Relaxed structures from a DFT study of these cases:
- Ti in place of one Si atom in the top plane of the Si-terminated CoSi2(111) surface
- Ti in place of one Si atom 1.5 Å below the Si-terminated CoSi2(111) surface
- Ti in place of one Si atom 4.5 Å below the Si-terminated CoSi2(111) surface
- Ti in place of one Si atom 6.1 Å below the Si-terminated CoSi2(111) surface

They can include metastable forms, forms that only their symmetry keeps from distorting, and reference structures, such as a clean host or a free molecule. Many lattices were held, and may come from another functional. Learned potentials proposed many of the starting structures, and made any amorphous part.

A slab (16 Co, 31 Si and 1 Ti atoms), relaxed in rev-vdW-DF2 with the first 12 atoms held:
48
Lattice="7.5604 0 0 -3.7802 6.5475 0 0 0 24.3" pbc="T T F"
Si 0 2.183 5.5
Si 3.78 2.183 5.5
Si -1.89 5.456 5.5
Si 1.89 5.456 5.5
Co 1.89 1.091 6.272
Co 5.67 1.091 6.272
Co 0 4.365 6.272
Co 3.78 4.365 6.272
Si 0 0 7.043
Si 3.78 0 7.043
Si -1.89 3.274 7.043
Si 1.89 3.274 7.043
Si 1.889 1.092 8.557
Si 5.672 1.092 8.557
Si 0 4.363 8.557
Si 3.78 4.365 8.555
Co 3.78 0 9.371
Co 1.901 3.28 9.368
Co 5.66 3.28 9.368
Co 3.78 6.535 9.368
Si 0 2.183 10.091
Si 3.78 2.195 10.165
Si -1.901 5.45 10.165
Si 1.901 5.45 10.165
Si 3.78 0 11.598
Si 1.926 3.295 11.67
Si 5.634 3.295 11.67
Si 3.78 6.506 11.67
Co 0 2.183 12.384
Co 3.78 2.179 12.532
Co -1.887 5.458 12.533
Co 1.887 5.458 12.533
Si 1.79 1.15 13.159
Si 5.771 1.15 13.159
Si 0 4.249 13.159
Si 3.78 4.365 13.331
Ti 3.78 0 14.172
Si 0 2.183 14.758
Si 3.78 2.327 14.953
Si -2.016 5.384 14.954
Si 2.016 5.384 14.954
Co 1.868 1.104 15.477
Co 5.693 1.104 15.477
Co 0 4.339 15.477
Co 3.78 4.365 15.789
Si 0 0.086 16.306
Si -1.816 3.231 16.306
Si 1.816 3.231 16.306

A slab (16 Co, 31 Si and 1 Ti atoms), relaxed in rev-vdW-DF2 with the first 12 atoms held:
48
Lattice="7.5604 0 0 -3.7802 6.5475 0 0 0 24.3" pbc="T T F"
Si 0 2.183 5.5
Si 3.78 2.183 5.5
Si -1.89 5.456 5.5
Si 1.89 5.456 5.5
Co 1.89 1.091 6.272
Co 5.67 1.091 6.272
Co 0 4.365 6.272
Co 3.78 4.365 6.272
Si 0 0 7.043
Si 3.78 0 7.043
Si -1.89 3.274 7.043
Si 1.89 3.274 7.043
Si 1.889 1.092 8.56
Si 5.671 1.092 8.56
Si 0 4.364 8.56
Si 3.78 4.365 8.569
Co 0 0.004 9.364
Co 3.78 0 9.371
Co -1.887 3.272 9.364
Co 1.887 3.272 9.364
Si 0 2.183 10.127
Si 3.78 2.187 10.124
Si -1.894 5.454 10.124
Si 1.894 5.454 10.124
Si 3.779 0 11.675
Si 1.891 3.275 11.671
Si 5.668 3.275 11.671
Si 3.78 6.546 11.671
Co 3.779 2.188 12.441
Co -1.895 5.454 12.441
Co 1.894 5.454 12.441
Co -0.001 2.183 12.453
Si 1.9 1.085 13.208
Si 5.658 1.085 13.209
Si -0.001 4.378 13.209
Si 3.779 4.365 13.223
Si -0.001 2.183 14.756
Si 3.779 2.176 14.756
Si -1.885 5.461 14.756
Si 1.883 5.46 14.756
Co 1.901 1.085 15.522
Co 5.657 1.085 15.523
Co -0.001 4.38 15.523
Co 3.779 4.365 15.515
Si -0.001 0.026 16.193
Si -1.87 3.262 16.193
Si 1.867 3.262 16.193
Ti 3.779 0.001 16.401

A slab (16 Co, 31 Si and 1 Ti atoms), relaxed in rev-vdW-DF2 with the first 12 atoms held:
48
Lattice="7.5604 0 0 -3.7802 6.5475 0 0 0 24.3" pbc="T T F"
Si 0 2.183 5.5
Si 3.78 2.183 5.5
Si -1.89 5.456 5.5
Si 1.89 5.456 5.5
Co 1.89 1.091 6.272
Co 5.67 1.091 6.272
Co 0 4.365 6.272
Co 3.78 4.365 6.272
Si 0 0 7.043
Si 3.78 0 7.043
Si -1.89 3.274 7.043
Si 1.89 3.274 7.043
Si 1.89 1.095 8.565
Si 5.67 1.091 8.558
Si 0.003 4.363 8.565
Si 3.777 4.363 8.565
Co -1.89 3.276 9.357
Co 1.89 3.274 9.365
Co -3.779 6.547 9.357
Co -0.002 6.547 9.357
Si -0.004 2.18 10.122
Si 3.784 2.18 10.122
Si -1.89 5.456 10.138
Si 1.89 5.461 10.122
Si -1.89 3.28 11.676
Si 1.89 3.274 11.685
Si -3.775 6.545 11.676
Si -0.005 6.545 11.676
Co 0.003 2.185 12.429
Co 3.776 2.185 12.429
Co 1.89 5.452 12.429
Co -1.89 5.456 12.464
Si 1.89 1.094 13.239
Si 5.67 1.091 13.219
Si 0.002 4.364 13.239
Si 3.778 4.364 13.239
Si 0.006 2.186 14.739
Si 3.774 2.186 14.739
Si 1.89 5.449 14.739
Ti -1.89 5.457 14.92
Co 5.67 1.091 15.532
Co 1.89 1.14 15.582
Co 0.041 4.341 15.582
Co 3.738 4.341 15.582
Si 3.839 0.034 16.239
Si 7.501 0.035 16.239
Si 5.67 3.206 16.239
Si 1.889 3.274 16.324

A slab (16 Co, 31 Si and 1 Ti atoms), relaxed in rev-vdW-DF2 with the first 12 atoms held:
48
Lattice="7.5604 0 0 -3.7802 6.5475 0 0 0 24.3" pbc="T T F"
Si 0 2.183 5.5
Si 3.78 2.183 5.5
Si -1.89 5.456 5.5
Si 1.89 5.456 5.5
Co 1.89 1.091 6.272
Co 5.67 1.091 6.272
Co 0 4.365 6.272
Co 3.78 4.365 6.272
Si 0 0 7.043
Si 3.78 0 7.043
Si -1.89 3.274 7.043
Si 1.89 3.274 7.043
Si 1.88 1.085 8.567
Si 5.681 1.085 8.567
Si 0 4.365 8.583
Si 3.78 4.377 8.567
Co 0 0 9.362
Co 3.78 0.003 9.368
Co 1.893 3.272 9.368
Co 5.668 3.272 9.368
Si 3.78 2.182 10.146
Si 0 2.18 10.155
Si -1.892 5.457 10.155
Si 1.892 5.457 10.155
Si 3.78 0.006 11.693
Si 1.896 3.27 11.693
Si 5.665 3.271 11.693
Ti 0 0 11.76
Co 0 2.237 12.513
Co 3.781 2.182 12.475
Co -1.842 5.429 12.513
Co 1.843 5.429 12.513
Si 1.913 1.104 13.317
Si 5.648 1.104 13.317
Si 3.78 4.338 13.317
Si 0 4.365 13.409
Si 0 2.178 14.839
Si 3.78 2.183 14.815
Si -1.894 5.458 14.839
Si 1.894 5.458 14.839
Co 1.896 1.095 15.62
Co 5.664 1.095 15.62
Co 3.78 4.358 15.62
Co 0 4.365 15.679
Si 0 0 16.337
Si 3.78 0.01 16.334
Si 1.898 3.269 16.334
Si 5.662 3.269 16.334

A slab (16 Co, 31 Si and 1 Ti atoms), relaxed in rev-vdW-DF2 with the first 12 atoms held:
48
Lattice="7.5604 0 0 -3.7802 6.5475 0 0 0 24.3" pbc="T T F"
Si 0 2.183 5.5
Si 3.78 2.183 5.5
Si -1.89 5.456 5.5
Si 1.89 5.456 5.5
Co 1.89 1.091 6.272
Co 5.67 1.091 6.272
Co 0 4.365 6.272
Co 3.78 4.365 6.272
Si 0 0 7.043
Si 3.78 0 7.043
Si -1.89 3.274 7.043
Si 1.89 3.274 7.043
Si 1.89 1.091 8.516
Si 5.67 1.114 8.564
Si -0.02 4.353 8.564
Si 3.8 4.353 8.564
Co 0.041 0.024 9.378
Co 3.739 0.024 9.378
Co 1.89 3.226 9.378
Co -1.89 3.274 9.399
Ti 1.89 5.456 10.128
Si -0.006 2.186 10.186
Si 3.786 2.186 10.186
Si -1.89 5.449 10.186
Si -1.891 3.274 11.728
Si 1.89 3.28 11.735
Si 0.005 6.544 11.735
Si 3.774 6.544 11.735
Co -0.011 2.189 12.512
Co 3.79 2.189 12.512
Co -1.891 5.444 12.512
Co 1.89 5.456 12.535
Si 1.889 1.091 13.256
Si 5.669 1.081 13.324
Si 0.008 4.37 13.323
Si 3.77 4.37 13.323
Si -0.01 2.188 14.834
Si 3.788 2.188 14.834
Si -1.891 5.446 14.834
Si 1.889 5.457 14.844
Co 1.889 1.091 15.548
Co 5.669 1.097 15.642
Co -0.006 4.362 15.642
Co 3.784 4.362 15.642
Si 0.01 0.007 16.295
Si 3.768 0.007 16.295
Si 1.889 3.261 16.295
Si 5.669 3.274 16.337
